Relaxed structures from a DFT study of N on O's site in Ga2O3 (C2/m)

They can include metastable forms and reference structures, such as a clean host or a free molecule. Learned potentials proposed many of the starting structures, and made any amorphous part.

A periodic cell (Ga68NO101, charge +1), relaxed in HSE06:
170
Lattice="-3.3664 -4.563 -11.2802 -1.3865 -12.168 5.6401 -10.8923 6.084 -5.6401" pbc="T T T"
Ga -13.57 1.517 -15.269
O -13.093 -4.574 -13.477
O -13.097 -1.524 -13.491
O -13.114 1.515 -13.494
Ga -10.21 -3.044 -12.946
Ga -10.203 -0.01 -12.947
O -9.22 -4.563 -12.653
O -9.214 -1.528 -12.659
Ga -13.431 -6.089 -12.31
Ga -13.422 -3.047 -12.326
Ga -13.437 -0.007 -12.331
O -5.411 -4.568 -11.653
O -11.551 0.005 -11.65
O -11.545 -6.096 -11.611
O -11.546 -3.046 -11.64
O -13.593 -7.613 -10.889
O -7.465 -6.088 -10.914
O -13.582 -4.584 -10.894
O -7.464 -3.048 -10.921
O -13.592 -1.523 -10.918
Ga -11.704 -10.636 -10.216
Ga -11.713 -7.605 -10.208
Ga -5.573 -6.089 -10.237
Ga -11.703 -4.573 -10.203
Ga -5.578 -3.045 -10.234
Ga -11.709 -1.526 -10.236
Ga -11.72 1.515 -10.244
O -9.806 -7.611 -9.854
O -3.655 -6.089 -9.929
O -9.792 -4.566 -9.906
O -9.799 -1.528 -9.915
O -9.79 1.516 -9.944
Ga -8.805 -9.132 -9.621
Ga -8.809 -6.087 -9.621
Ga -8.806 -3.045 -9.623
Ga -8.807 -0.016 -9.632
O -12.056 -12.161 -9.083
O -5.908 -7.609 -9.074
O -5.917 -4.572 -9.08
O -12.047 -3.044 -9.068
O -5.917 -1.524 -9.079
O -12.042 0.007 -9.079
O -11.932 3.086 -9.099
O -11.992 -9.105 -9.01
O -11.99 -6.11 -9.001
O -8.345 -12.177 -7.852
O -8.361 0.011 -7.854
O -8.41 -9.112 -7.83
O -8.413 -6.102 -7.828
O -8.35 -3.036 -7.846
Ga -5.45 -13.688 -7.293
Ga -5.428 -10.656 -7.3
Ga -5.424 -7.614 -7.304
Ga -5.454 -4.57 -7.306
Ga -11.592 -3.034 -7.292
Ga -5.476 -1.52 -7.301
Ga -11.596 0.003 -7.299
Ga -11.582 3.051 -7.293
Ga -11.591 -9.14 -7.222
Ga -11.594 -6.072 -7.215
O -4.447 -12.179 -7.006
O -10.597 -10.665 -6.995
O -4.441 -9.135 -7.008
O -4.455 -6.085 -7.014
O -10.601 -4.547 -6.983
O -4.485 -3.041 -7.015
O -10.605 -1.514 -7.008
O -10.608 1.525 -7.017
O -10.588 4.569 -7.035
Ga -8.685 -13.697 -6.691
Ga -8.667 -10.667 -6.694
Ga -8.675 -4.549 -6.688
Ga -2.59 -3.058 -6.711
Ga -8.694 -1.513 -6.687
Ga -8.702 1.526 -6.699
Ga -8.635 -7.608 -6.646
N -10.67 -7.606 -6.416
O -6.797 -13.696 -6.005
O -6.774 -10.663 -6.014
O -13.003 -9.136 -6
O -6.771 -7.609 -6.007
O -13.005 -6.073 -5.993
O -6.788 -4.555 -6.007
O -6.812 -1.512 -6
O -6.824 1.547 -6.026
O -8.844 -12.176 -5.28
O -8.766 -9.181 -5.264
O -8.769 -6.035 -5.256
O -2.719 -4.558 -5.268
O -8.852 -3.036 -5.268
O -2.786 -1.517 -5.273
O -8.86 0.007 -5.278
O -8.859 3.051 -5.301
O -10.986 -7.606 -4.936
Ga -13.245 -7.603 -4.66
Ga -6.955 -12.173 -4.596
Ga -6.91 -9.137 -4.585
Ga -6.917 -6.073 -4.577
Ga -6.976 -3.041 -4.585
Ga -6.988 0.005 -4.589
Ga -6.967 3.048 -4.604
O -5.05 -15.215 -4.272
O -5.044 -12.17 -4.267
O -5.018 -9.126 -4.271
O -5.025 -6.087 -4.265
O -11.178 -4.558 -4.289
O -5.069 -3.049 -4.261
O -11.189 -1.515 -4.263
O -5.081 0.017 -4.27
O -11.182 1.521 -4.269
Ga -4.068 -13.694 -3.975
Ga -4.049 -10.655 -3.978
Ga -10.118 -9.197 -4.04
Ga -4.032 -7.605 -3.974
Ga -10.118 -6.012 -4.029
Ga -4.06 -4.556 -3.975
Ga -10.198 -3.026 -3.972
Ga -4.125 -1.512 -3.968
Ga -10.196 0.002 -3.971
Ga -10.193 3.04 -3.984
O -7.286 -10.649 -3.435
O -7.278 -7.607 -3.438
O -7.292 -4.562 -3.417
O -7.305 -1.519 -3.423
O -7.315 1.532 -3.441
O -9.804 -9.086 -2.265
O -9.797 -6.115 -2.252
O -3.625 -13.689 -2.196
O -3.608 -10.642 -2.2
O -3.587 -7.601 -2.199
O -3.587 -4.551 -2.204
O -9.733 -3.053 -2.196
O -3.6 -1.519 -2.212
O -3.591 1.513 -2.213
Ga -6.846 -10.638 -1.659
Ga -6.829 -7.599 -1.66
Ga -6.832 -4.559 -1.643
Ga -6.847 -1.52 -1.647
O -5.877 -12.166 -1.366
O -5.849 -9.123 -1.367
O -5.841 -6.079 -1.367
O -11.986 -4.562 -1.367
O -5.854 -3.037 -1.342
Ga -3.98 -12.153 -1.064
Ga -3.938 -9.119 -1.041
Ga -10.074 -7.602 -1.036
Ga -3.929 -6.078 -1.046
Ga -10.08 -4.563 -1.038
Ga -3.935 -3.037 -1.043
Ga -3.94 0 -1.047
O -2.048 -9.13 -0.358
O -8.194 -7.598 -0.383
O -2.044 -6.08 -0.361
O -8.19 -4.576 -0.352
O -2.041 -3.037 -0.371
O -4.113 -10.646 0.379
O -4.094 -7.605 0.366
O -10.23 -6.07 0.362
O -4.095 -4.56 0.368
Ga -2.219 -10.64 1.044
Ga -2.203 -4.566 1.048
Ga -2.211 -7.604 1.052
O -6.446 -9.119 1.366
O -6.428 -6.087 1.367
Ga -5.466 -10.64 1.661
Ga -5.443 -7.609 1.655
O -2.428 -12.209 2.184
O -2.535 -9.134 2.21
O -2.544 -6.084 2.211
Ga -2.077 -12.167 3.99

A periodic cell (Ga68NO101, net moment 1 μB), relaxed in HSE06:
170
Lattice="-3.3664 -4.563 -11.2802 -1.3865 -12.168 5.6401 -10.8923 6.084 -5.6401" pbc="T T T"
Ga -13.56 1.519 -15.263
O -13.102 -4.566 -13.486
O -13.106 -1.524 -13.487
O -13.108 1.517 -13.486
Ga -10.206 -3.049 -12.942
Ga -10.206 -0.016 -12.944
O -9.215 -1.532 -12.652
O -9.216 -4.566 -12.649
Ga -13.441 -6.086 -12.327
Ga -13.442 -3.045 -12.328
Ga -13.443 -0.003 -12.327
O -11.549 -6.089 -11.64
O -5.41 -4.566 -11.645
O -11.55 -3.045 -11.646
O -11.552 -0.006 -11.647
O -13.604 -7.606 -10.916
O -7.464 -6.086 -10.913
O -13.604 -4.562 -10.92
O -7.462 -3.045 -10.914
O -13.604 -1.522 -10.918
Ga -11.712 -10.651 -10.237
Ga -11.722 -7.605 -10.228
Ga -5.57 -6.084 -10.234
Ga -11.712 -4.559 -10.236
Ga -5.569 -3.042 -10.234
Ga -11.713 -1.518 -10.237
Ga -11.714 1.521 -10.238
O -3.654 -6.086 -9.919
O -9.797 -4.563 -9.907
O -9.798 -1.521 -9.911
O -9.797 1.52 -9.915
O -9.809 -7.605 -9.839
Ga -8.801 -9.131 -9.612
Ga -8.802 -6.079 -9.612
Ga -8.809 -3.041 -9.618
Ga -8.809 -0.001 -9.623
O -12.054 -12.173 -9.079
O -12.064 -9.137 -9.08
O -5.903 -7.606 -9.078
O -12.064 -6.072 -9.079
O -5.902 -4.563 -9.077
O -12.052 -3.036 -9.078
O -5.905 -1.522 -9.075
O -12.05 0.004 -9.078
O -12.035 3.048 -9.079
O -8.346 -12.174 -7.844
O -8.311 -9.144 -7.847
O -8.312 -6.066 -7.847
O -8.347 -3.035 -7.844
O -8.351 0.004 -7.847
Ga -5.451 -13.689 -7.3
Ga -5.452 -10.65 -7.301
Ga -11.606 -9.154 -7.3
Ga -5.446 -7.607 -7.303
Ga -11.606 -6.056 -7.299
Ga -5.454 -4.564 -7.3
Ga -11.593 -3.025 -7.303
Ga -5.452 -1.521 -7.299
Ga -11.593 0.008 -7.302
Ga -11.591 3.045 -7.3
O -4.461 -12.17 -7.013
O -10.602 -10.671 -7.016
O -4.463 -9.129 -7.013
N -10.581 -7.605 -6.988
O -4.464 -6.084 -7.012
O -10.602 -4.539 -7.016
O -4.466 -3.042 -7.009
O -10.602 -1.509 -7.012
O -10.603 1.525 -7.012
O -10.599 4.565 -7.028
Ga -8.686 -13.692 -6.684
Ga -8.685 -10.652 -6.684
Ga -8.646 -7.605 -6.689
Ga -8.686 -4.558 -6.684
Ga -2.555 -3.046 -6.687
Ga -8.687 -1.516 -6.686
Ga -8.688 1.524 -6.691
O -6.794 -13.694 -6.003
O -6.789 -10.659 -5.999
O -12.953 -9.143 -6.003
O -6.788 -7.606 -6.002
O -12.953 -6.066 -6.002
O -6.789 -4.552 -5.998
O -6.796 -1.516 -6.003
O -6.799 1.525 -6.006
O -8.847 -12.175 -5.275
O -8.827 -9.15 -5.266
O -8.827 -6.059 -5.265
O -2.716 -4.567 -5.275
O -8.847 -3.035 -5.275
O -2.713 -1.52 -5.273
O -8.849 0.002 -5.277
O -8.85 3.042 -5.282
Ga -6.955 -12.17 -4.594
Ga -6.953 -9.133 -4.586
Ga -13.105 -7.604 -4.603
Ga -6.954 -6.076 -4.585
Ga -6.957 -3.04 -4.594
Ga -6.96 0 -4.594
Ga -6.96 3.04 -4.597
O -11.159 -7.605 -4.371
O -5.041 -15.212 -4.271
O -5.04 -12.17 -4.268
O -5.041 -9.127 -4.269
O -5.043 -6.084 -4.268
O -11.183 -4.562 -4.275
O -5.043 -3.039 -4.263
O -11.183 -1.522 -4.272
O -5.046 0.003 -4.267
O -11.181 1.519 -4.272
Ga -4.055 -13.691 -3.977
Ga -4.053 -10.649 -3.981
Ga -10.188 -9.131 -3.993
Ga -4.054 -7.605 -3.98
Ga -10.188 -6.079 -3.992
Ga -4.058 -4.562 -3.979
Ga -10.195 -3.042 -3.982
Ga -4.057 -1.517 -3.978
Ga -10.194 -0.002 -3.981
Ga -10.194 3.04 -3.983
O -7.288 -10.653 -3.43
O -7.291 -7.605 -3.435
O -7.286 -4.555 -3.426
O -7.293 -1.521 -3.432
O -7.298 1.52 -3.437
O -3.601 -13.69 -2.201
O -3.602 -10.645 -2.204
O -9.747 -9.12 -2.215
O -3.599 -7.603 -2.204
O -9.746 -6.088 -2.214
O -3.601 -4.56 -2.203
O -9.738 -3.044 -2.206
O -3.6 -1.521 -2.202
O -3.596 1.518 -2.204
Ga -6.835 -10.647 -1.656
Ga -6.836 -7.604 -1.66
Ga -6.835 -4.561 -1.652
Ga -6.839 -1.523 -1.657
O -5.851 -12.169 -1.365
O -5.85 -9.125 -1.368
O -5.849 -6.083 -1.367
O -11.989 -4.563 -1.371
O -5.853 -3.04 -1.341
Ga -3.94 -12.165 -1.046
Ga -3.936 -9.124 -1.044
Ga -10.074 -7.604 -1.048
Ga -3.935 -6.083 -1.045
Ga -10.075 -4.565 -1.049
Ga -3.934 -3.041 -1.043
Ga -3.935 0 -1.044
O -2.046 -9.119 -0.366
O -8.184 -7.604 -0.368
O -2.045 -6.08 -0.366
O -8.184 -4.562 -0.362
O -2.043 -3.041 -0.365
O -4.102 -10.64 0.368
O -4.098 -7.601 0.366
O -10.238 -6.087 0.357
O -4.098 -4.559 0.366
Ga -2.208 -10.645 1.045
Ga -2.206 -7.606 1.045
Ga -2.204 -4.564 1.046
O -6.433 -9.123 1.372
O -6.431 -6.083 1.373
Ga -5.445 -10.644 1.663
Ga -5.442 -7.604 1.663
O -2.529 -12.173 2.202
O -2.541 -9.127 2.204
O -2.537 -6.086 2.202
Ga -2.085 -12.166 3.98

A periodic cell (Ga68NO101, charge -1), relaxed in HSE06:
170
Lattice="-3.3664 -4.563 -11.2802 -1.3865 -12.168 5.6401 -10.8923 6.084 -5.6401" pbc="T T T"
Ga -13.567 1.516 -15.254
O -13.102 -4.563 -13.485
O -13.112 -1.524 -13.482
O -13.124 1.509 -13.48
Ga -10.205 -3.039 -12.937
Ga -10.207 0.005 -12.936
O -9.221 -4.561 -12.646
O -9.219 -1.517 -12.645
Ga -13.439 -6.084 -12.322
Ga -13.441 -3.045 -12.323
Ga -13.45 -0.002 -12.319
O -11.55 -6.079 -11.642
O -5.419 -4.569 -11.632
O -11.551 -3.04 -11.644
O -11.551 -0.01 -11.644
O -13.601 -7.601 -10.914
O -7.468 -6.09 -10.914
O -13.605 -4.561 -10.92
O -7.463 -3.039 -10.912
O -13.609 -1.525 -10.913
Ga -11.716 -10.641 -10.228
Ga -11.713 -7.596 -10.215
Ga -5.577 -6.09 -10.239
Ga -11.71 -4.565 -10.219
Ga -5.578 -3.048 -10.233
Ga -11.71 -1.515 -10.236
Ga -11.709 1.541 -10.242
O -9.791 -7.607 -9.917
O -3.663 -6.09 -9.905
O -9.789 -4.559 -9.916
O -9.792 -1.52 -9.909
O -9.787 1.518 -9.91
Ga -8.807 -9.126 -9.621
Ga -8.814 -6.084 -9.615
Ga -8.806 -3.04 -9.616
Ga -8.804 -0.001 -9.62
O -12.058 -12.162 -9.069
O -12.044 -9.124 -9.071
O -5.905 -7.618 -9.085
O -12.02 -6.079 -9.068
O -5.918 -4.573 -9.076
O -12.039 -3.034 -9.078
O -5.895 -1.521 -9.074
O -12.039 0.009 -9.08
O -12.028 3.064 -9.095
O -8.335 -9.132 -7.85
O -8.348 -12.17 -7.848
O -8.329 -6.085 -7.85
O -8.333 -3.037 -7.846
O -8.343 0.002 -7.846
Ga -5.451 -10.659 -7.312
Ga -11.585 -9.119 -7.293
Ga -5.459 -7.618 -7.306
Ga -5.465 -4.575 -7.302
Ga -11.581 -3.042 -7.299
Ga -5.425 -1.517 -7.295
Ga -11.583 0.005 -7.304
Ga -11.588 3.052 -7.322
Ga -11.633 -6.081 -7.245
O -4.462 -12.178 -7.022
O -10.594 -10.648 -7.015
O -4.465 -9.136 -7.02
O -10.58 -7.608 -7.031
O -4.476 -6.096 -7.011
O -10.58 -4.555 -7.033
O -4.479 -3.061 -7.012
O -10.59 -1.514 -7.019
O -10.597 1.53 -7.015
O -10.597 4.563 -6.987
Ga -8.687 -13.69 -6.687
Ga -8.684 -10.649 -6.69
Ga -8.691 -7.605 -6.694
Ga -8.692 -4.564 -6.692
Ga -2.559 -3.043 -6.675
Ga -8.677 -1.519 -6.688
Ga -8.68 1.521 -6.684
O -6.794 -13.695 -6.016
O -6.794 -10.655 -6.012
O -12.937 -9.176 -6.021
O -6.802 -7.611 -6.01
N -12.97 -6.085 -5.962
O -6.805 -4.567 -6.002
O -6.786 -1.513 -6.006
O -6.786 1.519 -6.003
O -8.845 -12.174 -5.276
O -8.844 -9.139 -5.276
O -8.848 -6.086 -5.281
O -2.72 -4.587 -5.271
O -8.843 -3.03 -5.277
O -2.759 -1.6 -5.274
O -8.843 0.006 -5.278
O -8.846 3.04 -5.269
Ga -6.954 -12.173 -4.599
Ga -6.965 -9.128 -4.596
Ga -13.096 -7.544 -4.64
Ga -6.969 -6.083 -4.598
Ga -6.965 -3.041 -4.593
Ga -6.95 0.003 -4.596
Ga -6.962 3.047 -4.589
O -5.054 -15.223 -4.283
O -5.043 -12.17 -4.292
O -5.055 -9.118 -4.294
O -5.058 -6.084 -4.272
O -5.067 -3.052 -4.254
O -11.171 -1.519 -4.274
O -5.046 0.001 -4.256
O -11.178 1.518 -4.274
O -11.161 -7.612 -4.234
O -11.159 -4.557 -4.238
Ga -4.069 -13.699 -3.995
Ga -4.07 -10.641 -3.995
Ga -10.187 -9.129 -3.972
Ga -4.066 -7.603 -3.981
Ga -10.19 -6.085 -3.976
Ga -4.065 -4.565 -3.982
Ga -10.185 -3.04 -3.973
Ga -4.064 -1.531 -3.98
Ga -10.188 -0.001 -3.981
Ga -10.197 3.04 -3.979
O -7.282 -10.653 -3.434
O -7.307 -7.604 -3.44
O -7.314 -4.564 -3.435
O -7.301 -1.516 -3.435
O -7.299 1.523 -3.432
O -3.628 -13.724 -2.23
O -3.627 -10.614 -2.232
O -9.723 -9.13 -2.195
O -3.617 -7.597 -2.208
O -9.725 -6.083 -2.195
O -3.607 -4.563 -2.207
O -9.723 -3.035 -2.197
O -3.622 -1.527 -2.199
O -3.62 1.523 -2.198
Ga -6.814 -10.654 -1.655
Ga -6.852 -7.598 -1.663
Ga -6.851 -4.56 -1.661
Ga -6.842 -1.519 -1.659
O -5.817 -12.169 -1.368
O -5.865 -9.111 -1.376
O -5.862 -6.079 -1.373
O -11.981 -4.564 -1.354
O -5.86 -3.043 -1.37
Ga -3.863 -12.169 -1.065
Ga -3.944 -9.127 -1.038
Ga -10.074 -7.603 -1.044
Ga -3.941 -6.085 -1.047
Ga -10.071 -4.56 -1.043
Ga -3.941 -3.044 -1.045
Ga -3.937 -0.003 -1.05
O -2.043 -9.076 -0.387
O -8.188 -7.6 -0.357
O -2.04 -6.074 -0.374
O -8.186 -4.56 -0.357
O -2.042 -3.043 -0.376
O -4.145 -10.568 0.364
O -4.103 -7.582 0.362
O -10.238 -6.083 0.374
O -4.098 -4.563 0.36
Ga -2.202 -10.71 0.998
Ga -2.198 -7.627 1.031
Ga -2.2 -4.574 1.032
O -6.449 -9.114 1.387
O -6.433 -6.081 1.372
Ga -5.448 -10.637 1.66
Ga -5.443 -7.603 1.656
O -2.523 -9.149 2.18
O -2.533 -6.096 2.192
O -2.601 -12.169 2.265
Ga -2.084 -12.168 3.998
Ga -2.085 -9.139 3.955

A periodic cell (Ga68NO101, charge +1), relaxed in DD-r2SCAN (26.5% exact exchange):
170
Lattice="-3.3153 -4.5262 -11.2031 -1.3831 -12.0698 5.6015 -10.7797 6.0349 -5.6015" pbc="T T T"
Ga -13.408 1.503 -15.163
O -12.935 -4.538 -13.385
O -12.939 -1.513 -13.398
O -12.956 1.502 -13.402
Ga -10.093 -3.021 -12.858
Ga -10.087 -0.012 -12.859
O -9.106 -4.528 -12.571
O -9.1 -1.518 -12.576
Ga -13.279 -6.041 -12.227
Ga -13.27 -3.024 -12.24
Ga -13.284 -0.007 -12.245
O -5.335 -4.532 -11.568
O -11.411 -3.023 -11.557
O -11.416 0.003 -11.567
O -11.411 -6.048 -11.531
O -7.374 -3.024 -10.851
O -13.446 -7.552 -10.82
O -7.376 -6.04 -10.843
O -13.435 -4.548 -10.824
O -13.444 -1.512 -10.847
Ga -5.502 -6.04 -10.166
Ga -5.507 -3.022 -10.165
Ga -11.579 -1.515 -10.166
Ga -11.59 1.501 -10.174
Ga -11.575 -10.552 -10.148
Ga -11.584 -7.545 -10.143
Ga -11.574 -4.536 -10.136
O -3.604 -6.041 -9.856
O -9.68 1.504 -9.874
O -9.696 -7.55 -9.785
O -9.682 -4.53 -9.836
O -9.688 -1.517 -9.845
Ga -8.698 -9.059 -9.555
Ga -8.701 -6.039 -9.554
Ga -8.698 -3.021 -9.557
Ga -8.701 -0.016 -9.566
O -11.933 -12.064 -9.02
O -11.87 -9.033 -8.952
O -5.843 -7.548 -9.01
O -5.852 -4.536 -9.017
O -11.923 -3.02 -9.006
O -5.851 -1.512 -9.016
O -11.918 0.006 -9.016
O -11.805 3.06 -9.037
O -11.868 -6.061 -8.944
O -8.243 -12.079 -7.799
O -8.308 -9.039 -7.776
O -8.311 -6.055 -7.774
O -8.248 -3.012 -7.793
O -8.258 0.01 -7.801
Ga -5.367 -10.57 -7.25
Ga -5.362 -7.553 -7.254
Ga -5.392 -4.534 -7.256
Ga -5.414 -1.509 -7.252
Ga -5.389 -13.578 -7.244
Ga -11.475 -9.071 -7.177
Ga -11.477 -6.021 -7.171
Ga -11.473 -3.009 -7.243
Ga -11.477 0.002 -7.249
Ga -11.463 3.025 -7.243
O -4.388 -12.081 -6.96
O -10.481 -10.581 -6.951
O -4.383 -9.062 -6.962
O -4.396 -6.036 -6.968
O -4.426 -3.017 -6.97
O -10.488 -1.502 -6.963
O -10.492 1.511 -6.971
O -10.473 4.532 -6.986
O -10.485 -4.511 -6.939
Ga -2.549 -3.033 -6.663
Ga -8.605 1.514 -6.653
Ga -8.587 -13.588 -6.645
Ga -8.571 -10.581 -6.647
Ga -8.538 -7.547 -6.598
Ga -8.579 -4.513 -6.641
Ga -8.596 -1.501 -6.641
N -10.559 -7.545 -6.38
O -6.717 -13.586 -5.959
O -6.696 -10.577 -5.969
O -12.865 -9.065 -5.957
O -6.691 -7.548 -5.961
O -12.866 -6.023 -5.95
O -6.708 -4.519 -5.962
O -6.732 -1.5 -5.955
O -6.744 1.533 -5.981
O -8.766 3.026 -5.267
O -8.751 -12.078 -5.247
O -8.675 -9.105 -5.23
O -8.679 -5.989 -5.223
O -2.684 -4.523 -5.235
O -8.76 -3.013 -5.236
O -2.745 -1.506 -5.24
O -8.768 0.006 -5.246
O -10.879 -7.545 -4.896
Ga -6.881 -12.075 -4.565
Ga -6.837 -9.064 -4.554
Ga -13.098 -7.543 -4.631
Ga -6.9 -3.017 -4.556
Ga -6.912 0.004 -4.56
Ga -6.892 3.022 -4.572
Ga -6.843 -6.025 -4.546
O -11.065 -4.522 -4.26
O -4.995 -15.094 -4.24
O -4.988 -12.073 -4.235
O -4.962 -9.053 -4.238
O -4.97 -6.039 -4.232
O -5.012 -3.025 -4.229
O -11.076 -1.503 -4.231
O -5.024 0.016 -4.238
O -11.069 1.509 -4.236
Ga -3.996 -10.57 -3.95
Ga -10.014 -9.119 -4.011
Ga -10.015 -5.968 -4.001
Ga -10.082 3.015 -3.955
Ga -4.015 -13.585 -3.948
Ga -3.979 -7.545 -3.946
Ga -4.007 -4.52 -3.947
Ga -10.088 -3.002 -3.946
Ga -4.069 -1.501 -3.942
Ga -10.086 0.002 -3.943
O -7.217 -10.564 -3.41
O -7.209 -7.546 -3.413
O -7.223 -4.526 -3.393
O -7.236 -1.508 -3.4
O -7.245 1.518 -3.417
O -3.576 -13.579 -2.182
O -3.56 -10.557 -2.186
O -9.7 -9.013 -2.249
O -3.539 -7.54 -2.184
O -9.693 -6.067 -2.237
O -3.537 -4.515 -2.19
O -9.628 -3.029 -2.182
O -3.55 -1.507 -2.198
O -3.541 1.499 -2.198
Ga -6.78 -10.553 -1.647
Ga -6.763 -7.539 -1.649
Ga -6.767 -4.523 -1.633
Ga -6.781 -1.509 -1.638
O -5.814 -12.069 -1.359
O -5.786 -9.05 -1.36
O -5.778 -6.03 -1.36
O -11.867 -4.525 -1.36
O -5.791 -3.013 -1.337
Ga -3.936 -12.056 -1.055
Ga -3.894 -9.047 -1.034
Ga -9.975 -7.541 -1.027
Ga -3.885 -6.03 -1.037
Ga -9.979 -4.528 -1.032
Ga -3.891 -3.013 -1.035
Ga -3.896 -0.001 -1.039
O -2.024 -9.056 -0.352
O -8.111 -7.537 -0.377
O -2.019 -6.032 -0.353
O -2.017 -3.013 -0.363
O -8.108 -4.54 -0.348
O -4.074 -10.561 0.374
O -4.056 -7.544 0.361
O -10.134 -6.022 0.356
O -4.057 -4.523 0.362
Ga -2.199 -10.554 1.037
Ga -2.191 -7.543 1.045
Ga -2.183 -4.529 1.041
O -6.387 -9.046 1.359
O -6.369 -6.039 1.36
Ga -5.41 -10.554 1.65
Ga -5.387 -7.548 1.644
O -2.41 -12.112 2.17
O -2.52 -9.06 2.195
O -2.531 -6.034 2.197
Ga -2.068 -12.069 3.962

A periodic cell (Ga68NO101, net moment 1 μB), relaxed in DD-r2SCAN (26.5% exact exchange):
170
Lattice="-3.3153 -4.5262 -11.2031 -1.3831 -12.0698 5.6015 -10.7797 6.0349 -5.6015" pbc="T T T"
Ga -13.4 1.507 -15.157
O -12.947 -4.529 -13.394
O -12.952 -1.511 -13.395
O -12.953 1.505 -13.394
Ga -10.092 -3.024 -12.853
Ga -10.093 -0.016 -12.855
O -9.105 -4.53 -12.564
O -9.104 -1.52 -12.567
Ga -13.291 -6.037 -12.242
Ga -13.292 -3.02 -12.243
Ga -13.293 -0.002 -12.241
O -11.417 -6.04 -11.557
O -5.336 -4.529 -11.561
O -11.419 -3.02 -11.562
O -11.42 -0.006 -11.563
O -13.46 -7.545 -10.846
O -7.378 -6.037 -10.842
O -13.459 -4.525 -10.849
O -7.376 -3.021 -10.843
O -13.46 -1.51 -10.847
Ga -11.586 -10.565 -10.167
Ga -11.596 -7.544 -10.159
Ga -5.501 -6.035 -10.164
Ga -11.586 -4.522 -10.167
Ga -5.501 -3.018 -10.164
Ga -11.586 -1.506 -10.167
Ga -11.588 1.509 -10.167
O -9.703 -7.544 -9.769
O -3.604 -6.037 -9.847
O -9.69 -4.527 -9.836
O -9.691 -1.509 -9.84
O -9.69 1.508 -9.844
Ga -8.704 -3.017 -9.552
Ga -8.705 -0.001 -9.556
Ga -8.697 -9.057 -9.545
Ga -8.698 -6.03 -9.546
O -11.933 -12.075 -9.016
O -11.946 -9.064 -9.019
O -5.84 -7.544 -9.014
O -11.945 -6.023 -9.018
O -5.838 -4.526 -9.014
O -11.931 -3.012 -9.015
O -5.842 -1.51 -9.012
O -11.929 0.003 -9.014
O -11.916 3.023 -9.015
O -8.247 -12.075 -7.79
O -8.21 -9.07 -7.793
O -8.211 -6.018 -7.793
O -8.247 -3.012 -7.79
O -8.251 0.003 -7.793
Ga -5.394 -10.564 -7.251
Ga -11.493 -9.082 -7.253
Ga -5.386 -7.546 -7.253
Ga -11.493 -6.005 -7.252
Ga -11.476 -3.001 -7.253
Ga -11.476 0.007 -7.252
Ga -11.474 3.02 -7.25
Ga -5.392 -13.579 -7.25
Ga -5.395 -4.527 -7.25
Ga -5.394 -1.509 -7.25
O -4.405 -12.071 -6.967
O -10.489 -10.584 -6.971
O -4.406 -9.056 -6.967
O -4.407 -6.035 -6.966
O -10.489 -4.503 -6.971
O -4.41 -3.018 -6.963
O -10.488 -1.497 -6.966
O -10.489 1.513 -6.966
O -10.485 4.528 -6.981
N -10.47 -7.544 -6.949
Ga -8.591 -13.581 -6.637
Ga -8.591 -10.565 -6.637
Ga -8.549 -7.544 -6.643
Ga -8.592 -4.522 -6.637
Ga -2.519 -3.021 -6.64
Ga -8.592 -1.505 -6.64
Ga -8.593 1.511 -6.644
O -6.718 -13.584 -5.958
O -6.712 -10.573 -5.954
O -12.819 -9.07 -5.957
O -6.709 -7.544 -5.956
O -12.818 -6.017 -5.956
O -6.713 -4.516 -5.953
O -6.719 -1.504 -5.958
O -6.722 1.512 -5.961
O -8.758 -12.076 -5.242
O -8.738 -9.075 -5.233
O -8.738 -6.012 -5.232
O -2.684 -4.531 -5.242
O -8.758 -3.012 -5.242
O -2.681 -1.508 -5.24
O -8.759 0.001 -5.244
O -8.761 3.017 -5.249
Ga -6.883 -12.072 -4.562
Ga -6.881 -9.06 -4.555
Ga -12.974 -7.543 -4.57
Ga -6.882 -6.028 -4.553
Ga -6.885 -3.015 -4.563
Ga -6.888 0 -4.563
Ga -6.888 3.015 -4.565
O -11.05 -7.544 -4.331
O -4.988 -15.089 -4.238
O -4.987 -12.072 -4.235
O -4.988 -9.054 -4.236
O -4.99 -6.035 -4.235
O -11.073 -4.526 -4.242
O -4.991 -3.014 -4.23
O -11.072 -1.51 -4.24
O -4.993 0.003 -4.235
O -11.071 1.507 -4.24
Ga -4.003 -10.563 -3.953
Ga -10.081 -9.057 -3.964
Ga -4.004 -7.544 -3.952
Ga -10.081 -6.031 -3.963
Ga -4.008 -4.525 -3.95
Ga -10.088 -3.018 -3.954
Ga -10.087 -0.002 -3.953
Ga -10.086 3.015 -3.955
Ga -4.005 -13.581 -3.949
Ga -4.008 -1.505 -3.949
O -7.221 -10.567 -3.405
O -7.224 -7.544 -3.41
O -7.22 -4.519 -3.402
O -7.226 -1.509 -3.408
O -7.231 1.507 -3.412
O -3.556 -13.58 -2.186
O -3.556 -10.559 -2.188
O -9.643 -9.047 -2.199
O -3.554 -7.542 -2.189
O -9.642 -6.038 -2.199
O -3.555 -4.524 -2.187
O -9.635 -3.02 -2.191
O -3.554 -1.509 -2.187
O -3.55 1.506 -2.188
Ga -6.772 -10.561 -1.644
Ga -6.773 -7.543 -1.648
Ga -6.772 -4.524 -1.641
Ga -6.776 -1.511 -1.646
O -5.792 -12.071 -1.358
O -5.79 -9.051 -1.36
O -5.789 -6.034 -1.359
O -11.872 -4.526 -1.364
O -5.793 -3.016 -1.335
Ga -3.9 -12.068 -1.037
Ga -3.896 -9.05 -1.036
Ga -9.976 -7.543 -1.04
Ga -3.895 -6.034 -1.036
Ga -9.977 -4.528 -1.041
Ga -3.893 -3.016 -1.035
Ga -3.895 0 -1.035
O -2.024 -9.046 -0.359
O -8.104 -7.543 -0.361
O -2.023 -6.031 -0.359
O -8.103 -4.526 -0.355
O -2.021 -3.017 -0.359
O -4.067 -10.555 0.362
O -4.063 -7.54 0.36
O -10.145 -6.039 0.351
O -4.063 -4.523 0.361
Ga -2.191 -10.56 1.038
Ga -2.188 -7.544 1.039
Ga -2.187 -4.527 1.039
O -6.377 -9.05 1.366
O -6.375 -6.034 1.367
Ga -5.392 -10.558 1.652
Ga -5.389 -7.543 1.652
O -2.518 -12.075 2.189
O -2.529 -9.053 2.19
O -2.525 -6.037 2.188
Ga -2.077 -12.068 3.953
